Relaxed crystal structures

Au7Zn (Fm-3m), relaxed in r2SCAN:
{"group": "Fm-3m", "cell": {"a": 8.189}, "sites": [["Au", "4a", 0, 0, 0], ["Au", "24d", 0, 0.25, 0.25], ["Zn", "4b", 0.5, 0.5, 0.5]]}

Ac2Au3Zn (Fmmm), relaxed in r2SCAN:
{"group": "Fmmm", "cell": {"a": 8.117, "b": 9.392, "c": 16.325}, "sites": [["Ac", "8f", 0.25, 0.25, 0.25], ["Ac", "8g", 0.2438, 0, 0], ["Au", "8i", 0, 0, 0.1736], ["Au", "16m", 0, 0.2384, 0.4136], ["Zn", "8i", 0, 0, 0.3336]]}

AcAu (Cmcm), no spin, relaxed in r2SCAN:
{"group": "Cmcm", "cell": {"a": 4.174, "b": 11.874, "c": 4.946}, "sites": [["Ac", "4c", 0, 0.1339, 0.25], ["Au", "4c", 0, 0.4118, 0.25]]}

Ca2Au9Zn3 (C2/c), relaxed in r2SCAN:
{"group": "C2/c", "cell": {"a": 13.559, "b": 7.845, "c": 10.823, "beta": 114.64}, "sites": [["Ca", "8f", 0.1663, 0.0829, 0.2497], ["Au", "4e", 0, 0.3627, 0.25], ["Au", "8f", 0.0614, 0.0928, 0.934], ["Au", "8f", 0.1071, 0.4178, 0.0789], ["Au", "8f", 0.1086, 0.3065, 0.7483], ["Au", "8f", 0.2237, 0.4217, 0.4371], ["Zn", "4c", 0.25, 0.25, 0], ["Zn", "8f", 0.0885, 0.2332, 0.4996]]}

Au3Zn (Cmce), relaxed in r2SCAN:
{"group": "Cmce", "cell": {"a": 16.634, "b": 5.657, "c": 5.652}, "sites": [["Au", "8d", 0.1189, 0, 0], ["Au", "8e", 0.25, 0.2514, 0.25], ["Au", "8f", 0, 0.1794, 0.3204], ["Zn", "8d", 0.3632, 0, 0]]}

SrAu3Zn2 (Cmcm), relaxed in r2SCAN:
{"group": "Cmcm", "cell": {"a": 10.677, "b": 8.758, "c": 5.356}, "sites": [["Sr", "4c", 0, 0.1895, 0.25], ["Au", "4c", 0, 0.566, 0.25], ["Au", "8g", 0.1888, 0.7821, 0.25], ["Zn", "8e", 0.2888, 0, 0]]}

AcAu3Zn2 (Cmcm), relaxed in r2SCAN:
{"group": "Cmcm", "cell": {"a": 10.597, "b": 8.711, "c": 5.447}, "sites": [["Ac", "4c", 0, 0.1885, 0.25], ["Au", "4c", 0, 0.5613, 0.25], ["Au", "8g", 0.1799, 0.7891, 0.25], ["Zn", "8e", 0.2879, 0, 0]]}

CuAu6Zn2 (P42/mnm), relaxed in r2SCAN:
{"group": "P4_2/mnm", "cell": {"a": 8.313, "c": 4.173}, "sites": [["Cu", "2a", 0, 0, 0], ["Au", "4f", 0.3621, 0.3621, 0], ["Au", "8i", 0.0147, 0.3225, 0], ["Zn", "4g", 0.3141, 0.6859, 0]]}

Au9Zn4 (I4/m), relaxed in r2SCAN:
{"group": "I4/m", "cell": {"a": 10.205, "c": 4.102}, "sites": [["Au", "2a", 0, 0, 0], ["Au", "8h", 0.0918, 0.3827, 0], ["Au", "8h", 0.3099, 0.5694, 0], ["Zn", "8h", 0.1345, 0.7658, 0]]}

Au2CdZn (P4/mmm), relaxed in r2SCAN:
{"group": "P4/mmm", "cell": {"a": 3.157, "c": 6.899}, "sites": [["Au", "2g", 0, 0, 0.2784], ["Cd", "1c", 0.5, 0.5, 0], ["Zn", "1d", 0.5, 0.5, 0.5]]}
